Relaxed surfaces of Sb8Te9 (R-3m)

Miller indices refer to the conventional cell with roughly a = 4.3 Å, c = 102.7 Å. A slab's termination, or an adsorbate's site, needn't be the most stable one. Unless it was free, the lattice is the bulk crystal's, which may come from another functional.

A (12-35) slab (64 Sb and 72 Te atoms), relaxed in r2SCAN+D4 with the first 60 atoms held:
136
Lattice="11.3633 0 0 -0.8117 34.9689 0 0 0 27.8015" pbc="T T F"
Sb 10.552 1.248 11.461
Te 8.117 9.646 11.556
Sb 5.682 17.51 11.614
Sb 3.247 25.822 11.703
Te 0.812 34.215 11.797
Sb 10.552 7.64 11.891
Sb 8.117 15.952 11.979
Te 5.682 23.816 12.038
Sb 3.247 32.214 12.132
Te 1.623 5.928 12.245
Te 10.552 13.272 12.269
Sb 8.117 21.824 12.374
Te 4.058 2.873 12.51
Te 5.682 30.495 12.486
Sb 1.623 11.544 12.623
Te 10.552 20.096 12.727
Te 8.117 27.44 12.751
Sb 6.493 1.154 12.864
Te 4.058 9.551 12.958
Sb 1.623 17.416 13.017
Sb 10.552 25.728 13.105
Te 8.117 34.121 13.199
Sb 6.493 7.546 13.293
Sb 4.058 15.858 13.382
Te 1.623 23.722 13.44
Sb 10.552 32.12 13.535
Te 8.928 5.834 13.648
Te 6.493 13.178 13.672
Sb 4.058 21.729 13.776
Te 0 2.779 13.913
Te 1.623 30.4 13.889
Sb 8.928 11.45 14.025
Te 6.493 20.001 14.13
Te 4.058 27.346 14.153
Sb 2.435 1.06 14.267
Te 0 9.457 14.361
Sb 8.928 17.322 14.42
Sb 6.493 25.633 14.508
Te 4.058 34.027 14.602
Sb 2.435 7.452 14.696
Sb 0 15.763 14.785
Te 8.928 23.628 14.843
Sb 6.493 32.025 14.937
Te 4.87 5.739 15.051
Te 2.435 13.084 15.074
Sb 0 21.635 15.179
Te 7.305 2.684 15.315
Te 8.928 30.306 15.292
Sb 4.87 11.355 15.428
Te 2.435 19.907 15.533
Te 0 27.251 15.556
Sb 9.74 0.965 15.67
Te 7.305 9.363 15.764
Sb 4.87 17.227 15.822
Sb 2.435 25.539 15.911
Te 0 33.933 16.005
Sb 9.74 7.357 16.099
Sb 7.305 15.669 16.187
Te 4.87 23.534 16.246
Sb 2.435 31.931 16.34
Te 1.463 28.01 7.272
Sb 3.78 26.372 7.696
Te 6.484 24.288 7.762
Sb 9.047 22.112 8.268
Te 4.746 3.317 8.409
Te 0.044 20.485 8.46
Te 8.823 27.835 8.524
Sb 7.062 1.666 8.847
Sb -0.115 26.436 8.949
Te 2.454 24.281 9.044
Te 8.976 34.569 9.021
Sb 2.486 17.909 9.153
Sb 5.048 22.566 9.432
Te 7.351 13.439 9.452
Sb 4.583 15.979 9.471
Sb 0.157 32.439 9.568
Te 7.289 20.478 9.707
Te 0.667 3.126 9.799
Te 2.545 30.88 9.764
Sb 3.109 1.727 10.032
Te 4.88 27.712 9.994
Sb 9.631 11.598 10.079
Sb 7.354 25.983 10.106
Te 4.913 34.499 10.107
Te 0.87 9.866 10.38
Sb 0.665 16.246 10.613
Sb 9.722 17.967 10.601
Te 9.735 23.788 10.585
Sb 7.442 32.864 10.646
Sb 3.292 7.643 10.687
Te 3.243 13.635 10.68
Te 5.744 6.211 10.925
Sb 0.879 21.657 10.864
Sb 5.624 12.064 11.103
Te 3.252 19.979 11.132
Te 9.81 30.743 11.054
Te 8.097 3.009 11.165
Te 0.806 27.595 11.444
Te 0.817 5.584 16.357
Te 4.89 30.17 16.636
Te 3.176 2.436 16.747
Te 9.735 13.2 16.67
Sb 7.362 21.115 16.699
Sb 0.744 11.523 16.937
Te 7.243 26.968 16.877
Te 9.743 19.544 17.122
Sb 9.695 25.536 17.114
Sb 5.544 0.315 17.156
Te 3.252 9.391 17.217
Sb 3.264 15.212 17.201
Sb 0.958 16.933 17.188
Te 0.753 23.313 17.422
Sb 5.633 7.197 17.696
Sb 3.355 21.581 17.722
Te 7.262 33.649 17.695
Te 8.107 5.467 17.808
Sb 9.878 31.452 17.769
Te 10.442 2.299 18.038
Te 0.957 30.053 18.003
Te 5.698 12.701 18.094
Sb 1.467 0.74 18.234
Sb 8.403 17.2 18.33
Te 5.635 19.74 18.349
Sb 7.939 10.613 18.37
Sb 10.5 15.27 18.649
Te 10.533 8.898 18.757
Te 3.198 33.579 18.781
Sb 1.738 6.743 18.853
Sb 5.924 31.513 18.954
Te 4.164 5.344 19.278
Te 1.579 12.694 19.342
Te 8.241 29.862 19.392
Sb 3.94 11.067 19.533
Te 6.502 8.891 20.039
Sb 9.206 6.808 20.106
Te 0.16 5.169 20.53
